Relaxed structures from a DFT study of W on Ru's site in Ru (P63/mmc)

They can include metastable forms and reference structures, such as a clean host or a free molecule. Learned potentials proposed many of the starting structures, and made any amorphous part.

A periodic cell (Ru215W), relaxed in r2SCAN:
216
Lattice="12.1703 -7.0265 0 0 -14.0531 0 0 0 -17.0541" pbc="T T T"
Ru 5.409 -17.174 -15.988
Ru 8.115 -17.177 -15.988
Ru 10.804 -17.169 -15.988
Ru 4.056 -14.833 -15.988
Ru 6.76 -14.835 -15.988
Ru 9.463 -14.826 -15.988
W 0 -12.492 -15.988
Ru 2.718 -12.483 -15.988
Ru 5.417 -12.493 -15.988
Ru 8.114 -12.492 -15.988
Ru 10.82 -12.492 -15.988
Ru 4.055 -10.15 -15.988
Ru 9.461 -10.156 -15.988
Ru 1.366 -10.142 -15.988
Ru 6.761 -10.147 -15.988
Ru 0 -7.808 -15.988
Ru 2.708 -7.8 -15.988
Ru 5.411 -7.809 -15.988
Ru 8.114 -7.807 -15.988
Ru 10.819 -7.823 -15.988
Ru 1.35 -5.466 -15.988
Ru 4.057 -5.465 -15.988
Ru 6.753 -5.466 -15.988
Ru 9.452 -5.456 -15.988
Ru 0 -3.121 -15.988
Ru 2.71 -3.13 -15.988
Ru 1.351 -0.797 -15.988
Ru 9.467 -17.958 -13.855
Ru 5.407 -15.613 -13.856
Ru 8.113 -15.614 -13.857
Ru 10.816 -15.613 -13.854
Ru 4.059 -13.272 -13.854
Ru 6.765 -13.274 -13.855
Ru 9.465 -13.268 -13.855
Ru 2.703 -10.931 -13.855
Ru 5.409 -10.93 -13.857
Ru 8.11 -10.933 -13.855
Ru 10.818 -10.931 -13.857
Ru 1.354 -8.587 -13.854
Ru 4.057 -8.588 -13.857
Ru 6.764 -8.587 -13.856
Ru 9.465 -8.59 -13.854
Ru 0 -6.249 -13.856
Ru 2.705 -6.242 -13.855
Ru 5.405 -6.247 -13.855
Ru 8.112 -6.245 -13.854
Ru 1.352 -3.904 -13.857
Ru 4.06 -3.906 -13.855
Ru 6.761 -3.903 -13.857
Ru 0 -1.56 -13.855
Ru 2.705 -1.564 -13.854
Ru 1.361 -13.278 -13.848
Ru 0 -10.92 -13.848
Ru 10.809 -6.251 -13.848
Ru 9.462 -19.513 -11.717
Ru 8.113 -17.176 -11.724
Ru 10.812 -17.175 -11.717
Ru 4.056 -14.834 -11.722
Ru 6.76 -14.835 -11.724
Ru 9.465 -14.832 -11.723
Ru 0 -12.492 -11.734
Ru 2.708 -12.486 -11.717
Ru 5.411 -12.491 -11.723
Ru 8.114 -12.492 -11.724
Ru 10.819 -12.492 -11.724
Ru 9.465 -10.151 -11.723
Ru 1.359 -10.149 -11.717
Ru 4.057 -10.149 -11.724
Ru 6.761 -10.148 -11.724
Ru 0 -7.808 -11.722
Ru 2.706 -7.806 -11.723
Ru 5.41 -7.808 -11.724
Ru 8.114 -7.807 -11.722
Ru 10.821 -7.813 -11.717
Ru 1.351 -5.466 -11.724
Ru 4.057 -5.465 -11.724
Ru 6.76 -5.465 -11.723
Ru 0 -3.123 -11.724
Ru 2.705 -3.125 -11.723
Ru 5.409 -3.122 -11.724
Ru 1.35 -0.787 -11.717
Ru 9.466 -17.957 -9.592
Ru 5.409 -15.615 -9.592
Ru 8.113 -15.614 -9.593
Ru 10.817 -15.613 -9.591
Ru 1.352 -13.272 -9.593
Ru 4.058 -13.273 -9.591
Ru 6.762 -13.273 -9.593
Ru 9.466 -13.272 -9.593
Ru 0 -10.931 -9.593
Ru 2.704 -10.93 -9.592
Ru 5.409 -10.93 -9.593
Ru 8.113 -10.93 -9.593
Ru 10.818 -10.931 -9.593
Ru 1.353 -8.586 -9.591
Ru 4.057 -8.588 -9.593
Ru 6.761 -8.588 -9.592
Ru 9.465 -8.589 -9.591
Ru 0 -6.246 -9.592
Ru 2.704 -6.245 -9.593
Ru 5.409 -6.246 -9.593
Ru 8.112 -6.246 -9.591
Ru 10.818 -6.246 -9.593
Ru 1.352 -3.904 -9.593
Ru 4.057 -3.904 -9.593
Ru 6.761 -3.904 -9.593
Ru 0 -1.561 -9.592
Ru 2.706 -1.563 -9.591
Ru 8.113 -17.176 -7.461
Ru 10.817 -17.176 -7.461
Ru 4.057 -14.834 -7.461
Ru 6.761 -14.834 -7.461
Ru 9.466 -14.833 -7.461
Ru 0 -12.492 -7.461
Ru 2.705 -12.49 -7.461
Ru 5.41 -12.492 -7.461
Ru 8.114 -12.492 -7.461
Ru 10.818 -12.492 -7.461
Ru 1.354 -10.149 -7.461
Ru 4.057 -10.149 -7.461
Ru 6.761 -10.149 -7.461
Ru 9.465 -10.15 -7.461
Ru 0 -7.807 -7.461
Ru 2.705 -7.807 -7.461
Ru 5.409 -7.807 -7.461
Ru 8.113 -7.807 -7.461
Ru 10.819 -7.808 -7.461
Ru 1.352 -5.465 -7.461
Ru 4.057 -5.465 -7.461
Ru 6.761 -5.465 -7.461
Ru 9.465 -5.464 -7.461
Ru 0 -3.124 -7.461
Ru 2.705 -3.123 -7.461
Ru 5.409 -3.123 -7.461
Ru 1.352 -0.782 -7.461
Ru 9.466 -17.957 -5.331
Ru 5.409 -15.615 -5.33
Ru 8.113 -15.614 -5.33
Ru 10.817 -15.613 -5.332
Ru 1.352 -13.272 -5.329
Ru 4.058 -13.273 -5.332
Ru 6.762 -13.273 -5.33
Ru 9.466 -13.272 -5.33
Ru 0 -10.931 -5.329
Ru 2.704 -10.93 -5.331
Ru 5.409 -10.93 -5.33
Ru 8.113 -10.93 -5.33
Ru 10.818 -10.931 -5.33
Ru 1.353 -8.586 -5.332
Ru 4.057 -8.588 -5.33
Ru 6.761 -8.588 -5.33
Ru 9.465 -8.589 -5.332
Ru 0 -6.246 -5.33
Ru 2.704 -6.245 -5.33
Ru 5.409 -6.246 -5.33
Ru 8.112 -6.246 -5.332
Ru 10.818 -6.246 -5.329
Ru 1.352 -3.904 -5.33
Ru 4.057 -3.904 -5.33
Ru 6.761 -3.904 -5.33
Ru 0 -1.561 -5.331
Ru 2.706 -1.563 -5.332
Ru 9.462 -19.513 -3.205
Ru 8.113 -17.176 -3.198
Ru 10.812 -17.175 -3.205
Ru 4.056 -14.834 -3.2
Ru 6.76 -14.835 -3.198
Ru 9.465 -14.832 -3.199
Ru 0 -12.492 -3.188
Ru 2.708 -12.486 -3.205
Ru 5.411 -12.491 -3.199
Ru 8.114 -12.492 -3.198
Ru 10.819 -12.492 -3.198
Ru 9.465 -10.151 -3.199
Ru 1.359 -10.149 -3.205
Ru 4.057 -10.149 -3.198
Ru 6.761 -10.148 -3.198
Ru 0 -7.808 -3.2
Ru 2.706 -7.806 -3.199
Ru 5.41 -7.808 -3.198
Ru 8.114 -7.807 -3.2
Ru 10.821 -7.813 -3.205
Ru 1.351 -5.466 -3.198
Ru 4.057 -5.465 -3.198
Ru 6.76 -5.465 -3.199
Ru 0 -3.123 -3.198
Ru 2.705 -3.125 -3.199
Ru 5.409 -3.122 -3.198
Ru 1.35 -0.787 -3.205
Ru 9.467 -17.958 -1.067
Ru 5.407 -15.613 -1.066
Ru 8.113 -15.614 -1.066
Ru 10.816 -15.613 -1.069
Ru 1.361 -13.278 -1.074
Ru 4.059 -13.272 -1.069
Ru 6.765 -13.274 -1.068
Ru 9.465 -13.268 -1.068
Ru 0 -10.92 -1.074
Ru 2.703 -10.931 -1.067
Ru 5.409 -10.93 -1.066
Ru 8.11 -10.933 -1.068
Ru 10.818 -10.931 -1.066
Ru 1.354 -8.587 -1.069
Ru 4.057 -8.588 -1.066
Ru 6.764 -8.587 -1.066
Ru 9.465 -8.59 -1.069
Ru 10.809 -6.251 -1.074
Ru 0 -6.249 -1.066
Ru 2.705 -6.242 -1.068
Ru 5.405 -6.247 -1.068
Ru 8.112 -6.245 -1.069
Ru 1.352 -3.904 -1.066
Ru 4.06 -3.906 -1.068
Ru 6.761 -3.903 -1.066
Ru 0 -1.56 -1.067
Ru 2.705 -1.564 -1.069
